Relaxed surfaces of PrCrO3 (Pnma)

Miller indices refer to the conventional cell with roughly a = 5.5 Å, b = 7.8 Å, c = 5.5 Å. A slab's termination, or an adsorbate's site, needn't be the most stable one. Unless it was free, the lattice is the bulk crystal's, which may come from another functional.

A (121) slab with N added as an adsorbate (12 Cr, 1 N, 36 O and 12 Pr atoms, net moment 1.9 μB), relaxed in RPBE with the first 36 atoms held:
61
Lattice="7.8795 0 0 -0.1423 11.1228 0 0 0 23.567" pbc="T T F"
O 3.908 1.755 6.737
O 7.809 3.732 6.765
O 3.976 7.321 6.799
O 7.758 9.285 6.803
O 2 5.434 7.472
Pr 2.01 2.843 7.638
Pr 5.878 2.768 7.713
O 1.971 10.773 7.727
Cr 4.014 0.177 7.814
O 6.045 0.323 7.838
Cr 0.083 5.323 7.81
Cr 3.891 5.729 7.826
Pr 5.968 8.165 7.841
Pr 2.039 8.335 7.799
Cr -0.016 10.868 7.812
O 5.937 5.583 7.975
O 0.487 1.56 8.934
O 3.814 3.887 8.86
O 0.186 7.161 8.853
O 4.193 9.468 8.853
O 3.788 1.082 9.475
O 0.212 4.426 9.478
O 3.743 6.651 9.473
O 7.648 9.988 9.483
O 5.981 2.634 10.126
Pr 5.913 0.088 10.387
Pr 1.917 0.011 10.531
Cr 0.071 2.753 10.533
Cr 4.011 2.753 10.533
Pr 6.105 5.495 10.536
Cr 0 8.314 10.533
Cr 3.94 8.314 10.533
O 1.966 8.674 10.489
O 5.913 7.955 10.578
Pr 2.109 5.418 10.68
O 2.041 2.872 10.941
O 4.255 4.346 11.541
O 7.82 1.068 11.557
O 0.241 6.657 11.591
O 4.125 9.994 11.595
O 7.594 3.964 12.116
O 4.162 1.647 12.216
O 3.662 7.188 12.197
O 7.688 9.448 12.266
O 1.94 11.077 13.092
Cr 0.032 0.242 13.248
O 1.947 5.232 13.21
O 5.916 5.808 13.21
Cr 3.986 10.956 13.215
Pr 2.138 2.819 13.336
Cr 0.007 5.784 13.25
Pr 5.8 8.243 13.313
Pr 1.938 8.445 13.305
Pr 5.918 2.832 13.353
O 5.987 0.158 13.518
Cr 3.892 5.634 13.649
O 0.167 1.817 14.24
O 3.91 9.463 14.25
O 4.061 3.839 14.335
O 0.08 7.295 14.284
N 3.76 6.598 14.872

A (121) slab with N added as an adsorbate (12 Cr, 1 N, 36 O and 12 Pr atoms, net moment 1.5 μB), relaxed in RPBE with the first 36 atoms held:
61
Lattice="7.8795 0 0 -0.1423 11.1228 0 0 0 23.567" pbc="T T F"
O 3.908 1.755 6.737
O 7.809 3.732 6.765
O 3.976 7.321 6.799
O 7.758 9.285 6.803
O 2 5.434 7.472
Pr 2.01 2.843 7.638
Pr 5.878 2.768 7.713
O 1.971 10.773 7.727
Cr 4.014 0.177 7.814
O 6.045 0.323 7.838
Cr 0.083 5.323 7.81
Cr 3.891 5.729 7.826
Pr 5.968 8.165 7.841
Pr 2.039 8.335 7.799
Cr -0.016 10.868 7.812
O 5.937 5.583 7.975
O 0.487 1.56 8.934
O 3.814 3.887 8.86
O 0.186 7.161 8.853
O 4.193 9.468 8.853
O 3.788 1.082 9.475
O 0.212 4.426 9.478
O 3.743 6.651 9.473
O 7.648 9.988 9.483
O 5.981 2.634 10.126
Pr 5.913 0.088 10.387
Pr 1.917 0.011 10.531
Cr 0.071 2.753 10.533
Cr 4.011 2.753 10.533
Pr 6.105 5.495 10.536
Cr 0 8.314 10.533
Cr 3.94 8.314 10.533
O 1.966 8.674 10.489
O 5.913 7.955 10.578
Pr 2.109 5.418 10.68
O 2.041 2.872 10.941
O 7.815 1.064 11.593
O 4.22 4.421 11.575
O 0.267 6.716 11.554
O 4.136 9.985 11.568
O 7.528 3.914 12.139
O 3.704 7.146 12.189
O 7.7 9.434 12.217
O 4.176 1.629 12.252
O 1.949 10.966 13.061
Cr 0.068 0.116 13.232
O 1.996 5.224 13.18
Cr 4.002 5.302 13.237
O 5.886 5.835 13.207
Pr 5.881 8.214 13.227
Pr 1.826 8.289 13.179
Cr 3.961 10.839 13.228
Pr 2.095 2.793 13.388
O 6 0.035 13.537
Pr 6.072 2.659 13.552
Cr 7.799 5.461 13.612
O 3.884 9.299 14.202
O 0.255 1.593 14.306
O 4.098 3.791 14.328
O 0.047 7.249 14.261
N 7.662 4.48 14.833

A (121) slab (12 Cr, 36 O and 12 Pr atoms), relaxed in RPBE with the first 36 atoms held:
60
Lattice="7.8795 0 0 -0.1423 11.1228 0 0 0 23.567" pbc="T T F"
O 3.908 1.755 6.737
O 7.809 3.732 6.765
O 3.976 7.321 6.799
O 7.758 9.285 6.803
O 2 5.434 7.472
Pr 2.01 2.843 7.638
Pr 5.878 2.768 7.713
O 1.971 10.773 7.727
Cr 4.014 0.177 7.814
O 6.045 0.323 7.838
Cr 0.083 5.323 7.81
Cr 3.891 5.729 7.826
Pr 5.968 8.165 7.841
Pr 2.039 8.335 7.799
Cr -0.016 10.868 7.812
O 5.937 5.583 7.975
O 0.487 1.56 8.934
O 3.814 3.887 8.86
O 0.186 7.161 8.853
O 4.193 9.468 8.853
O 3.788 1.082 9.475
O 0.212 4.426 9.478
O 3.743 6.651 9.473
O 7.648 9.988 9.483
O 5.981 2.634 10.126
Pr 5.913 0.088 10.387
Pr 1.917 0.011 10.531
Cr 0.071 2.753 10.533
Cr 4.011 2.753 10.533
Pr 6.105 5.495 10.536
Cr 0 8.314 10.533
Cr 3.94 8.314 10.533
O 1.966 8.674 10.489
O 5.913 7.955 10.578
Pr 2.109 5.418 10.68
O 2.041 2.872 10.941
O 7.81 1.079 11.59
O 4.234 4.423 11.592
O 0.232 6.641 11.584
O 4.138 9.978 11.595
O 7.535 3.945 12.135
O 4.207 1.62 12.208
O 3.685 7.161 12.213
O 7.692 9.467 12.214
O 1.941 11.045 13.092
O 1.976 5.183 13.229
Pr 1.91 8.461 13.224
Cr 3.987 10.899 13.242
Cr 0.059 0.181 13.257
Cr 4.006 5.329 13.252
Cr 0.015 5.76 13.255
O 5.908 5.856 13.34
Pr 5.839 8.294 13.267
Pr 2.142 2.737 13.353
Pr 6.009 2.663 13.429
O 6.021 0.069 13.597
O 0.212 1.772 14.301
O 4.112 3.753 14.329
O 0.121 7.344 14.265
O 3.901 9.307 14.268
